Relaxed structures from a DFT study of F on As's site in In3AlAs4 (P-43m)

They can include metastable forms and reference structures, such as a clean host or a free molecule. Learned potentials proposed many of the starting structures, and made any amorphous part.

A periodic cell (6 Al, 23 As, 1 F and 18 In atoms, charge +2), relaxed in r2SCAN+rVV10:
48
Lattice="-5.9727 -5.9727 5.9727 -5.9727 5.9727 5.9727 -5.9727 0 -11.9455" pbc="T T T"
As -7.435 1.362 -7.439
In -8.693 -2.726 -6.255
Al -5.929 0.05 -5.977
In -9.003 2.99 -6.048
Al -12.003 -5.862 -5.871
F -11.196 -4.754 -4.773
As -10.496 1.423 -4.572
As -7.339 -1.386 -4.516
As -4.504 1.432 -4.545
In -11.955 2.974 -3.06
In -8.954 0.029 -3.001
In -2.969 -0.023 -2.991
In -12.132 -2.91 -2.938
As -10.486 -1.47 -1.492
As -4.549 -1.422 -1.45
As -13.355 1.374 -1.479
As -7.392 1.438 -1.459
As -10.562 4.532 -1.462
As -16.543 -1.336 -1.357
In -8.952 -2.984 0.005
Al -11.887 0.002 -0.032
Al -5.973 0.012 -0.013
In -8.928 2.995 -0.021
As -13.357 -1.457 1.327
As -7.385 -1.434 1.406
As -1.463 -1.426 1.428
As -10.456 1.407 1.396
As -7.39 4.557 1.407
As -4.59 1.459 1.456
In -6.008 -3.053 2.934
In -11.867 2.964 2.938
In -11.935 -2.997 2.951
In -8.924 -0.023 2.982
In -3.065 -0.039 2.951
In -5.988 3.046 3.025
In -14.65 -0.258 3.211
As -7.425 -4.544 4.535
As -4.64 -1.468 4.531
As -10.531 -1.424 4.501
As -7.399 1.434 4.532
As -13.319 1.485 4.548
In -9.031 -3.025 5.919
In -8.959 3.001 5.934
Al -11.914 -0.002 5.966
Al -5.986 0.028 5.978
As -7.45 -1.448 7.322
As -10.487 1.431 7.373
In -9 -0.033 8.938

A periodic cell (6 Al, 23 As, 1 F and 18 In atoms, charge +1, atomic moments summing to 0.5 μB), relaxed in r2SCAN+rVV10:
48
Lattice="-5.9727 -5.9727 5.9727 -5.9727 5.9727 5.9727 -5.9727 0 -11.9455" pbc="T T T"
As -7.448 1.382 -7.412
As -10.589 4.606 -7.32
As -10.518 -1.575 -7.248
Al -11.946 -0.02 -5.95
Al -5.935 0.001 -6.021
In -9.01 2.996 -5.986
In -8.904 -3.127 -5.794
F -11.208 -4.808 -4.884
As -7.335 -1.434 -4.552
As -4.574 1.455 -4.56
As -10.534 1.423 -4.53
In -8.906 0.016 -3.041
In -3.032 -0.001 -3.013
In -11.948 3.013 -2.972
In -12.093 -2.889 -2.881
As -10.461 4.676 -1.583
As -10.422 -1.454 -1.468
As -4.527 -1.421 -1.405
As -13.366 1.402 -1.422
As -7.397 1.434 -1.439
In -8.959 3.057 -0.087
In -8.914 -3.013 0.022
Al -11.896 -0.023 -0.044
Al -5.98 0.005 0.019
Al -0.135 0.036 0.067
As -13.378 -1.414 1.364
As -10.488 1.46 1.37
As -7.424 4.549 1.428
As -1.497 -1.458 1.472
As -7.386 -1.44 1.453
As -4.584 1.422 1.51
In -14.86 0.202 2.828
In -11.971 -2.956 2.983
In -5.986 -3.013 3.025
In -8.962 0.018 2.961
In -11.882 2.994 2.992
In -6.011 3.027 3.038
In -3.078 -0.095 3.051
As -7.467 -4.557 4.525
As -10.514 -1.422 4.528
As -13.321 1.45 4.546
As -7.405 1.403 4.558
In -9.024 -3.038 5.97
Al -11.941 -0.025 5.982
In -8.974 2.95 5.982
As -7.458 -1.449 7.379
As -10.535 1.415 7.426
In -9.002 -0.014 8.998

A periodic cell (6 Al, 23 As, 1 F and 18 In atoms, charge +1, atomic moments summing to 0.5 μB), relaxed in r2SCAN+rVV10:
48
Lattice="-5.9727 -5.9727 5.9727 -5.9727 5.9727 5.9727 -5.9727 0 -11.9455" pbc="T T T"
As -7.432 1.382 -7.408
As -10.486 -1.558 -7.272
Al -11.916 -0.013 -5.965
Al -5.924 0.009 -6.005
In -8.993 2.993 -5.979
In -8.887 -3.116 -5.811
F -11.066 -4.919 -4.952
As -7.333 -1.423 -4.539
As -10.521 1.429 -4.526
As -4.563 1.462 -4.545
In -8.896 0.032 -3.027
In -3.011 0.002 -3.014
In -11.939 3.021 -2.971
In -12.11 -2.817 -2.807
As -10.461 4.676 -1.565
As -10.403 -1.427 -1.434
As -4.513 -1.417 -1.413
As -13.357 1.399 -1.428
As -7.378 1.446 -1.434
In -8.946 3.058 -0.082
In -8.9 -3.022 0.029
Al -11.889 -0.002 -0.022
Al -5.963 0 0.01
Al -0.082 -0.003 0.004
As -13.378 -1.397 1.371
As -7.373 -1.438 1.445
As -10.476 1.471 1.386
As -7.407 4.556 1.417
As -4.556 1.411 1.483
In -14.891 0.216 2.813
In -5.964 -3.001 3.016
In -11.963 -2.937 2.99
In -3.033 -0.092 3.02
In -8.942 0.015 2.959
In -11.882 3 3.002
In -5.998 3.004 2.997
As -7.432 -4.557 4.521
As -10.495 -1.417 4.535
As -13.322 1.448 4.539
As -7.382 1.408 4.548
As -4.574 4.566 4.566
In -8.997 -3.045 5.959
Al -11.924 -0.014 5.977
In -8.95 2.958 5.964
As -7.42 -1.453 7.359
As -10.513 1.43 7.41
As -7.429 4.519 7.413
In -8.975 -0.014 8.964

A periodic cell (6 Al, 23 As, 1 F and 18 In atoms), relaxed in r2SCAN+rVV10:
48
Lattice="-5.9727 -5.9727 5.9727 -5.9727 5.9727 5.9727 -5.9727 0 -11.9455" pbc="T T T"
In -8.887 0.021 -8.946
As -10.495 -1.454 -7.412
As -7.328 1.45 -7.395
In -8.785 -2.892 -6.117
Al -11.891 -0.054 -5.9
Al -6.016 -0.02 -5.917
In -8.867 3.041 -5.939
F -10.907 -4.766 -5.44
As -13.269 4.609 -4.566
As -10.444 1.431 -4.54
As -4.618 1.503 -4.524
As -13.08 -1.674 -4.448
As -7.415 -1.469 -4.42
In -11.403 -3.403 -3
In -14.76 -0.166 -3.026
In -3.075 -0.002 -3.037
In -11.861 3.024 -3
In -8.997 -0.003 -2.884
As -16.425 -1.481 -1.478
As -13.303 1.385 -1.455
As -4.517 -1.453 -1.403
As -7.372 1.439 -1.412
As -10.505 4.605 -1.398
As -10.531 -1.46 -1.347
Al -5.931 0.004 0.014
In -8.916 3.025 -0.006
In -8.901 -2.952 0.073
Al -11.947 -0.012 0.088
As -10.462 1.446 1.448
As -4.483 1.428 1.427
As -7.322 -1.417 1.486
As -7.379 4.546 1.475
As -13.551 -1.204 1.567
In -5.902 -3.063 2.962
In -12.022 -2.865 3.015
In -8.923 0 3.026
In -15.245 0.449 3.034
In -5.951 2.932 2.995
In -11.919 2.91 3.073
As -7.451 -4.563 4.434
As -10.463 -1.44 4.595
As -13.354 1.403 4.649
As -7.346 1.388 4.606
In -8.846 -2.989 5.997
Al -11.88 -0.011 6.034
In -8.875 3.007 5.997
As -10.362 1.371 7.434
Al -11.937 0.007 11.743

A periodic cell (6 Al, 23 As, 1 F and 18 In atoms, charge -1, atomic moments summing to 0.6 μB), relaxed in r2SCAN+rVV10:
48
Lattice="-5.9727 -5.9727 5.9727 -5.9727 5.9727 5.9727 -5.9727 0 -11.9455" pbc="T T T"
In -8.986 -0.083 -8.835
As -7.421 1.457 -7.392
As -10.428 -1.612 -7.184
Al -5.988 0.015 -6.008
Al -11.921 -0.086 -5.908
In -8.964 3.031 -5.932
In -8.91 -3.267 -5.596
F -11.188 -5.073 -5.172
As -4.628 1.527 -4.568
As -7.353 -1.406 -4.514
As -10.517 1.434 -4.52
As -13.217 -1.608 -4.44
In -3.102 0.026 -3.062
In -14.839 -0.085 -2.971
In -8.937 0.013 -2.967
In -11.92 3.038 -2.964
In -11.592 -3.253 -2.945
In -5.959 -2.97 -2.929
As -10.466 4.765 -1.6
As -10.469 -1.406 -1.369
As -4.523 -1.421 -1.394
As -13.36 1.449 -1.419
As -7.395 1.469 -1.415
In -9.013 3.09 -0.108
In -8.887 -2.958 0.045
Al -11.96 0 0.01
Al -5.963 0.018 0.022
As -1.511 -1.479 1.448
As -10.511 1.49 1.403
As -7.449 4.542 1.43
As -7.336 -1.421 1.499
As -13.534 -1.231 1.491
As -4.523 1.388 1.487
In -15.198 0.688 2.689
In -12.042 -2.863 2.977
In -8.968 0.027 2.977
In -6.014 2.946 2.975
In -5.908 -3.007 3.064
As -7.51 -4.553 4.456
As -4.574 4.505 4.505
As -10.504 -1.424 4.572
As -13.384 1.427 4.553
As -7.384 1.373 4.59
Al -6.193 5.833 5.804
In -8.932 -3 6.025
Al -11.967 -0.005 5.985
In -8.992 2.913 5.998
As -10.504 1.355 7.457

A periodic cell (6 Al, 23 As, 1 F and 18 In atoms, charge -1, atomic moments summing to 0.6 μB), relaxed in r2SCAN+rVV10:
48
Lattice="-5.9727 -5.9727 5.9727 -5.9727 5.9727 5.9727 -5.9727 0 -11.9455" pbc="T T T"
In -8.958 -0.087 -8.846
As -7.384 1.454 -7.411
As -10.397 -1.608 -7.187
Al -5.945 0.02 -6.024
Al -11.89 -0.08 -5.911
In -8.917 3.03 -5.946
In -8.859 -3.258 -5.612
F -11.27 -5.087 -5.055
As -4.589 1.531 -4.578
As -7.308 -1.401 -4.531
As -10.475 1.437 -4.534
As -13.194 -1.593 -4.441
In -3.069 0.031 -3.066
In -11.567 -3.234 -2.954
In -14.813 -0.074 -2.967
In -8.892 0.018 -2.982
In -11.877 3.045 -2.98
In -5.919 -2.963 -2.938
As -10.424 4.778 -1.622
As -10.427 -1.395 -1.379
As -4.491 -1.416 -1.396
As -13.312 1.456 -1.431
As -7.357 1.473 -1.424
In -8.981 3.097 -0.125
In -8.849 -2.959 0.031
Al -11.924 0.003 0.005
Al -5.931 0.026 0.02
As -10.475 1.495 1.392
As -7.422 4.543 1.424
As -7.303 -1.421 1.491
As -13.497 -1.229 1.482
As -4.495 1.401 1.49
In -15.161 0.709 2.653
In -12.004 -2.858 2.967
In -8.932 0.031 2.965
In -5.98 2.966 2.984
In -5.878 -3.003 3.063
As -7.477 -4.552 4.458
As -13.348 1.429 4.535
As -4.543 4.526 4.527
As -10.468 -1.419 4.563
As -7.353 1.375 4.583
Al -6.188 5.829 5.831
In -8.901 -2.994 6.021
Al -11.943 -0.009 5.974
In -8.981 2.894 5.987
As -7.479 4.464 7.413
As -10.488 1.348 7.454

A periodic cell (12 Al, 47 As, 1 F and 36 In atoms, charge +2), relaxed in r2SCAN+rVV10:
96
Lattice="5.9727 11.9455 5.9727 5.9727 5.9727 -11.9455 -5.9727 11.9455 -5.9727" pbc="T T T"
As 1.367 16.461 -13.39
In 2.988 14.917 -11.938
Al 0.003 17.924 -11.924
In 2.977 20.888 -11.89
As 4.511 10.502 -10.586
As 1.407 13.363 -10.53
As -1.446 16.479 -10.538
As 4.537 16.488 -10.525
As 1.417 19.331 -10.499
As 4.541 22.46 -10.513
As 7.388 25.291 -10.527
In 2.966 11.947 -8.961
In -0.007 14.938 -8.972
In 5.961 14.935 -8.959
In 2.983 17.903 -8.951
In 5.96 20.892 -8.962
In 2.968 23.881 -8.965
In 5.93 26.84 -9.01
In 5.744 9.174 -8.755
As 4.516 7.341 -7.424
As 1.407 10.504 -7.417
As 7.454 10.535 -7.381
As -1.453 13.312 -7.429
As 4.542 13.358 -7.417
As 1.414 16.479 -7.4
As 7.391 16.484 -7.408
As 4.531 19.338 -7.408
As 10.51 19.33 -7.405
As 1.413 22.452 -7.413
As 7.384 22.46 -7.411
As 4.526 25.314 -7.412
In -2.793 15.135 -6.197
In 2.973 8.964 -5.977
Al 0.02 11.95 -5.969
Al 5.971 11.962 -5.961
In 2.99 14.924 -5.991
In 8.964 14.945 -5.988
Al 0.009 17.931 -5.979
Al 5.951 17.902 -5.988
In 2.968 20.892 -5.992
In 8.909 20.858 -6.016
Al 5.95 23.88 -5.992
F -4.97 13.036 -4.997
As 1.413 7.389 -4.564
As -1.447 10.487 -4.607
As 4.547 10.507 -4.561
As 1.447 13.357 -4.558
As 7.412 13.383 -4.554
As 4.534 16.478 -4.559
As 10.528 16.512 -4.566
As 7.363 19.34 -4.559
As 4.526 22.455 -4.568
As -1.41 16.504 -4.497
As 1.417 19.354 -4.537
In 2.982 5.973 -3.005
In 0.005 8.944 -2.986
In 5.956 8.952 -2.984
In 2.996 11.93 -2.991
In 0.057 14.917 -3
In 5.956 14.921 -3.005
In 2.98 17.908 -3.007
In 8.909 17.885 -3.037
In -0.017 20.914 -2.987
In 5.941 20.901 -3.006
In 2.934 23.855 -3.036
In -2.747 11.705 -2.747
As 1.357 4.528 -1.46
As -1.442 7.387 -1.44
As 4.528 7.386 -1.432
As 1.422 10.513 -1.439
As -1.387 13.421 -1.39
As 4.538 13.367 -1.442
As 1.433 16.486 -1.433
As 7.378 16.483 -1.445
As -1.424 19.35 -1.424
As 4.53 19.34 -1.446
As 1.404 22.477 -1.422
Al 0.016 0.041 0.011
Al 0.006 5.997 0.007
In 2.987 8.962 -0.012
Al 0.03 11.931 0.027
Al 5.957 11.931 -0.022
In 2.983 14.918 -0.013
In 8.938 14.927 -0.028
Al -0.012 17.895 -0.013
Al 5.952 17.907 -0.022
In 2.932 20.865 -0.042
As 1.421 7.419 1.421
As 4.538 10.514 1.417
As 1.438 13.375 1.439
As 7.384 13.368 1.395
As 4.532 16.488 1.411
In 5.924 14.886 2.939
In 2.981 6.027 2.978
In 2.983 11.923 2.983
In 2.975 17.898 2.976

A periodic cell (12 Al, 48 As and 36 In atoms), relaxed in r2SCAN+rVV10:
96
Lattice="5.9727 11.9455 5.9727 5.9727 5.9727 -11.9455 -5.9727 11.9455 -5.9727" pbc="T T T"
In 0.001 14.933 -14.932
As 1.428 16.49 -13.372
In 2.988 8.958 -11.946
Al -0.001 11.945 -11.945
In 2.988 14.931 -11.946
Al -0.001 17.917 -11.945
In 2.988 20.903 -11.946
As 4.545 10.518 -10.518
As 1.426 13.374 -10.518
As -1.43 16.491 -10.517
As 4.545 16.49 -10.518
As 1.427 19.347 -10.518
As 4.545 22.463 -10.518
In 2.986 5.975 -8.961
In -0.001 8.96 -8.96
In 5.974 8.96 -8.959
In -2.987 11.947 -8.959
In 2.986 11.947 -8.961
In -0.001 14.933 -8.96
In 5.973 14.933 -8.959
In 2.986 17.92 -8.961
In 5.973 20.906 -8.959
In 2.986 23.892 -8.96
As 4.544 7.401 -7.402
As 1.428 10.518 -7.402
As 7.401 10.518 -7.399
As -1.428 13.374 -7.402
As 4.544 13.373 -7.402
As 1.428 16.491 -7.402
As 7.401 16.491 -7.399
As 4.544 19.346 -7.402
As 1.428 22.464 -7.402
As 7.401 22.463 -7.4
As 4.544 25.319 -7.402
In 2.986 2.986 -5.974
Al 0.001 5.972 -5.973
In -2.986 8.959 -5.972
In 2.986 8.959 -5.974
Al -5.97 11.943 -5.971
Al 0.001 11.945 -5.973
Al 5.971 11.945 -5.972
In -2.985 14.931 -5.972
In 2.986 14.932 -5.974
In 8.96 14.931 -5.974
Al 0.001 17.918 -5.973
Al 5.971 17.917 -5.972
In 2.986 20.905 -5.974
As 1.427 7.402 -4.545
As -1.427 10.517 -4.545
As 4.543 10.518 -4.545
As -4.544 13.374 -4.543
As 1.427 13.374 -4.544
As 7.399 13.374 -4.545
As -1.426 16.49 -4.545
As 4.543 16.491 -4.545
As 10.517 16.491 -4.545
As 1.427 19.347 -4.545
As 7.399 19.347 -4.546
As 4.543 22.464 -4.545
In -0.001 2.985 -2.985
In -2.985 5.974 -2.986
In 2.985 5.974 -2.986
In -0.001 8.958 -2.985
In 5.972 8.96 -2.987
In -2.985 11.946 -2.986
In 2.985 11.947 -2.986
In -0.001 14.931 -2.985
In 5.972 14.933 -2.987
In 2.985 17.92 -2.986
In -0.001 20.904 -2.985
As 1.428 4.543 -1.428
As -1.426 7.399 -1.426
As 4.545 7.401 -1.429
As 1.428 10.516 -1.428
As -1.426 13.372 -1.426
As 4.544 13.374 -1.429
As 1.428 16.488 -1.428
As 7.401 16.491 -1.429
As -1.426 19.344 -1.426
As 4.544 19.346 -1.429
As 1.428 22.461 -1.428
Al 0.002 5.97 0.001
In 2.987 8.959 0.001
Al 0.002 11.943 0.001
Al 5.973 11.945 -0.001
In 2.987 14.931 0.001
Al 0.002 17.915 0.001
As 1.428 7.401 1.429
As 4.546 10.518 1.428
As 1.428 13.374 1.429
As 7.4 13.375 1.428
As 4.546 16.49 1.428
As 1.428 19.346 1.429
In 2.987 5.973 2.987
In 2.987 11.946 2.987
As 4.547 13.371 4.547
